Relaxed structures: P-3m1 CaCd2As2(0001) on I41/a AgTcO4(001)

5 cells of CaCd2As2(0001) on 3 of AgTcO4(001), with [1-100] along [110]; the film is strained by +0.9% and −3.0% in the plane and +0.9% along its normal. The learned potential PET-MAD placed the film on the substrate, for up to three pairs of terminations. DFT then relaxed up to 6 Å on each side of the interface, with the rest of the substrate held and the rest of the film rigid, and the same atoms of each slab alone.

The interface (24 Ag, 40 As, 20 Ca, 40 Cd, 96 O and 24 Tc atoms), relaxed in r2SCAN+rVV10:
244
Lattice="5.2266 5.2266 0 -10.4532 5.2266 0 0 0 64" pbc="T T F"
O -1.469 0.839 6.569
O -3.767 4.388 6.568
O 1.46 4.388 6.568
O -6.695 6.066 6.569
O -1.469 6.066 6.569
O -3.767 9.615 6.568
Tc -7.843 5.226 7.518
Tc -2.617 5.226 7.518
Tc 2.61 5.226 7.518
Ag -0.005 2.612 7.651
Ag -5.232 7.839 7.651
Ag -0.005 7.839 7.651
O -7.017 4.027 8.468
O -1.791 4.027 8.468
O 3.436 4.027 8.468
O -8.669 6.427 8.464
O -3.442 6.427 8.464
O 1.785 6.427 8.464
O -0.779 1.225 9.557
O -4.452 4.006 9.55
O 0.775 4.006 9.55
O -6.006 6.452 9.557
O -0.779 6.452 9.557
O -4.452 9.233 9.55
Ag -2.617 2.612 10.433
Ag 2.609 2.612 10.433
Ag -2.618 7.839 10.433
Tc -0.001 0.001 10.496
Tc -5.227 5.227 10.496
Tc -0.001 5.227 10.496
O -6.444 4.471 11.457
O -1.218 4.471 11.457
O 4.009 4.471 11.457
O -9.234 5.982 11.455
O -4.007 5.981 11.455
O 1.219 5.981 11.455
O -1.227 1.883 12.442
O -4 3.343 12.442
O 1.227 3.343 12.442
O -6.453 7.11 12.442
O -1.227 7.11 12.442
O -4 8.57 12.442
Tc -5.227 2.613 13.408
Tc 0 2.613 13.408
Ag -7.84 5.227 13.408
Ag -2.613 5.227 13.408
Ag 2.613 5.227 13.408
Tc -5.227 7.84 13.408
O 0.73 1.387 14.374
O -5.957 3.84 14.374
O -0.73 3.84 14.374
O -4.496 6.613 14.374
O 0.73 6.613 14.374
O -5.957 9.067 14.374
O -1.883 1.387 15.304
O -3.343 3.84 15.304
O 1.883 3.84 15.304
O -7.11 6.613 15.304
O -1.883 6.613 15.304
O -3.343 9.067 15.304
Ag 0 0 16.27
Tc -2.613 2.613 16.27
Tc 2.613 2.613 16.27
Ag -5.227 5.227 16.27
Ag 0 5.227 16.27
Tc -2.613 7.84 16.27
O 1.387 1.883 17.236
O -6.613 3.343 17.236
O -1.387 3.343 17.236
O -3.84 7.11 17.236
O 1.387 7.11 17.236
O -6.613 8.57 17.236
O -1.387 0.73 18.165
O -3.84 4.497 18.165
O 1.387 4.497 18.165
O -6.613 5.957 18.165
O -1.387 5.957 18.165
O -3.84 9.723 18.165
Ag -5.227 2.613 19.131
Ag 0 2.613 19.131
Tc -7.84 5.227 19.131
Tc -2.613 5.227 19.131
Tc 2.613 5.227 19.131
Ag -5.227 7.84 19.131
O -7.11 4 20.097
O -1.883 4 20.097
O 3.343 4 20.097
O -8.57 6.453 20.097
O -3.343 6.453 20.097
O 1.883 6.453 20.097
O -0.73 1.227 21.027
O -4.497 4 21.027
O 0.73 4 21.027
O -5.957 6.453 21.027
O -0.73 6.453 21.027
O -4.496 9.226 21.027
Tc 0 0 21.993
Ag -2.613 2.613 21.993
Ag 2.613 2.613 21.993
Tc -5.227 5.227 21.993
Tc 0 5.227 21.993
Ag -2.613 7.84 21.993
O -6.453 4.497 22.959
O -1.227 4.497 22.959
O 4 4.497 22.959
O -9.226 5.957 22.959
O -4 5.957 22.959
O 1.227 5.957 22.959
O -1.234 1.88 23.901
O 1.192 3.396 23.95
O -6.438 7.094 23.881
O -4.013 8.592 23.895
O -3.994 3.364 24.006
O -1.205 7.06 23.958
Ag -7.828 5.238 24.823
Tc -0.052 2.655 24.889
Ag -2.672 5.243 24.947
Ag 2.588 5.219 24.871
Tc -5.234 7.848 24.864
Tc -0.001 7.817 24.937
O -0.846 3.868 25.85
O -4.468 6.653 25.831
O -6.025 9.067 25.823
O 0.732 1.455 25.855
O -6.024 3.774 25.886
O 0.764 6.62 25.937
O -1.792 1.384 26.73
O -7.109 6.629 26.663
O -3.395 9.137 26.699
O 1.788 3.869 26.928
O -1.883 6.588 26.962
O -3.522 3.828 27.112
Tc -7.841 7.778 27.693
Tc -2.606 7.976 27.715
Ag -5.241 10.415 27.667
Tc -2.586 2.515 27.775
Ag -0.066 5.218 27.833
O 1.471 1.683 28.694
O -6.647 3.562 28.686
O -6.605 8.475 28.7
O -1.378 3.303 28.754
O 1.642 6.759 28.818
O -3.802 7.388 28.799
Ag -4.454 4.886 28.951
Cd -5.494 7.825 30.747
Cd -2.191 4.48 30.827
Cd 0.831 1.514 30.929
Cd 1.898 5.66 30.914
Cd -6.569 3.516 30.995
As -4.698 5.326 31.474
As -0.557 6.32 31.657
As -3.732 9.519 31.722
As -1.569 2.14 31.849
As 2.585 3.262 31.797
Ca -4.036 2.854 33.389
Ca 0.147 3.944 33.44
Ca 4.344 4.95 33.448
Ca -7.211 6.04 33.384
Ca -3.002 7.054 33.376
As -6.475 3.578 35.117
As -2.305 4.624 35.144
As -5.426 7.742 35.142
As 0.845 1.486 35.168
As 1.887 5.67 35.168
Cd -1.573 2.206 36.071
Cd 2.609 3.251 36.071
Cd -4.709 5.342 36.071
Cd -0.527 6.387 36.071
Cd -3.663 9.523 36.071
Cd 0.83 1.47 37.975
Cd -6.488 3.561 37.975
Cd -2.306 4.606 37.975
Cd 1.875 5.651 37.975
Cd -5.442 7.742 37.975
As -1.589 2.188 38.932
As 2.592 3.233 38.932
As -4.725 5.324 38.932
As -0.544 6.369 38.932
As -3.68 9.505 38.932
Ca -4.029 2.883 40.631
Ca 0.152 3.928 40.631
Ca 4.333 4.974 40.631
Ca -7.165 6.019 40.631
Ca -2.984 7.064 40.631
As 0.847 1.489 42.334
As -6.47 3.58 42.334
As -2.289 4.625 42.334
As 1.893 5.67 42.334
As -5.425 7.761 42.334
Cd -1.573 2.206 43.288
Cd 2.609 3.251 43.288
Cd -4.709 5.342 43.288
Cd -0.527 6.387 43.288
Cd -3.663 9.523 43.288
Cd 0.83 1.47 45.192
Cd -6.488 3.561 45.192
Cd -2.306 4.606 45.192
Cd 1.875 5.651 45.192
Cd -5.442 7.742 45.192
As -1.589 2.188 46.149
As 2.592 3.233 46.149
As -4.725 5.324 46.149
As -0.544 6.369 46.149
As -3.68 9.505 46.149
Ca -4.029 2.883 47.848
Ca 0.152 3.928 47.848
Ca 4.333 4.974 47.848
Ca -7.165 6.019 47.848
Ca -2.984 7.064 47.848
As 0.847 1.489 49.551
As -6.47 3.58 49.551
As -2.289 4.625 49.551
As 1.893 5.67 49.551
As -5.425 7.761 49.551
Cd -1.573 2.206 50.505
Cd 2.609 3.251 50.505
Cd -4.709 5.342 50.505
Cd -0.527 6.387 50.505
Cd -3.663 9.523 50.505
Cd 0.83 1.47 52.409
Cd -6.488 3.561 52.409
Cd -2.306 4.606 52.409
Cd 1.875 5.651 52.409
Cd -5.442 7.742 52.409
As -1.586 2.192 53.34
As 2.596 3.237 53.34
As -4.722 5.328 53.34
As -0.54 6.373 53.34
As -3.676 9.509 53.34
Ca -4.018 2.895 55.036
Ca 0.163 3.94 55.036
Ca 4.344 4.986 55.036
Ca -7.154 6.031 55.036
Ca -2.973 7.076 55.036
As 0.849 1.49 56.854
As -6.468 3.581 56.854
As -2.287 4.626 56.854
As 1.894 5.672 56.854
As -5.423 7.762 56.854
Cd -1.563 2.213 57.452
Cd 2.618 3.259 57.452
Cd -4.699 5.349 57.452
Cd -0.518 6.394 57.452
Cd -3.654 9.53 57.452

The strained slab of P-3m1 CaCd2As2(0001) alone (40 As, 20 Ca and 40 Cd atoms), relaxed in r2SCAN+rVV10:
100
Lattice="5.2266 5.2266 0 -10.4532 5.2266 0 0 0 40.32" pbc="T T F"
Cd 0.809 1.484 6.92
Cd -6.508 3.575 6.92
Cd -2.327 4.621 6.92
Cd 1.854 5.666 6.92
Cd -5.463 7.757 6.92
As -1.602 2.21 7.551
As 2.579 3.256 7.551
As -4.738 5.346 7.551
As -0.557 6.391 7.551
As -3.693 9.527 7.551
Ca -4.053 2.893 9.357
Ca 0.128 3.938 9.357
Ca 4.309 4.984 9.357
Ca -7.189 6.029 9.357
Ca -3.008 7.074 9.357
As 0.833 1.505 11.049
As -6.485 3.596 11.049
As -2.303 4.641 11.049
As 1.878 5.686 11.049
As -5.439 7.777 11.049
Cd -1.582 2.227 11.991
Cd 2.599 3.272 11.991
Cd -4.718 5.363 11.991
Cd -0.537 6.409 11.991
Cd -3.673 9.544 11.991
Cd 0.82 1.491 13.895
Cd -6.497 3.582 13.895
Cd -2.316 4.627 13.895
Cd 1.866 5.672 13.895
Cd -5.452 7.763 13.895
As -1.598 2.209 14.852
As 2.583 3.255 14.852
As -4.734 5.345 14.852
As -0.553 6.391 14.852
As -3.689 9.527 14.852
Ca -4.039 2.904 16.551
Ca 0.142 3.95 16.551
Ca 4.324 4.995 16.551
Ca -7.175 6.04 16.551
Ca -2.993 7.086 16.551
As 0.838 1.51 18.254
As -6.479 3.601 18.254
As -2.298 4.646 18.254
As 1.883 5.692 18.254
As -5.434 7.782 18.254
Cd -1.582 2.227 19.208
Cd 2.599 3.272 19.208
Cd -4.718 5.363 19.208
Cd -0.537 6.409 19.208
Cd -3.673 9.544 19.208
Cd 0.82 1.491 21.112
Cd -6.497 3.582 21.112
Cd -2.316 4.627 21.112
Cd 1.866 5.672 21.112
Cd -5.452 7.763 21.112
As -1.598 2.209 22.069
As 2.583 3.255 22.069
As -4.734 5.345 22.069
As -0.553 6.391 22.069
As -3.689 9.527 22.069
Ca -4.039 2.904 23.768
Ca 0.142 3.95 23.768
Ca 4.324 4.995 23.768
Ca -7.175 6.04 23.768
Ca -2.993 7.086 23.768
As 0.838 1.51 25.471
As -6.479 3.601 25.471
As -2.298 4.646 25.471
As 1.883 5.692 25.471
As -5.434 7.782 25.471
Cd -1.582 2.227 26.425
Cd 2.599 3.272 26.425
Cd -4.718 5.363 26.425
Cd -0.537 6.409 26.425
Cd -3.673 9.544 26.425
Cd 0.82 1.491 28.329
Cd -6.497 3.582 28.329
Cd -2.316 4.627 28.329
Cd 1.866 5.672 28.329
Cd -5.452 7.763 28.329
As -1.595 2.213 29.26
As 2.586 3.258 29.26
As -4.731 5.349 29.26
As -0.55 6.394 29.26
As -3.686 9.53 29.26
Ca -4.028 2.916 30.956
Ca 0.154 3.961 30.956
Ca 4.335 5.007 30.956
Ca -7.164 6.052 30.956
Ca -2.982 7.097 30.956
As 0.84 1.512 32.774
As -6.478 3.602 32.774
As -2.296 4.647 32.774
As 1.885 5.693 32.774
As -5.432 7.783 32.774
Cd -1.573 2.234 33.372
Cd 2.609 3.28 33.372
Cd -4.708 5.37 33.372
Cd -0.527 6.416 33.372
Cd -3.663 9.552 33.372
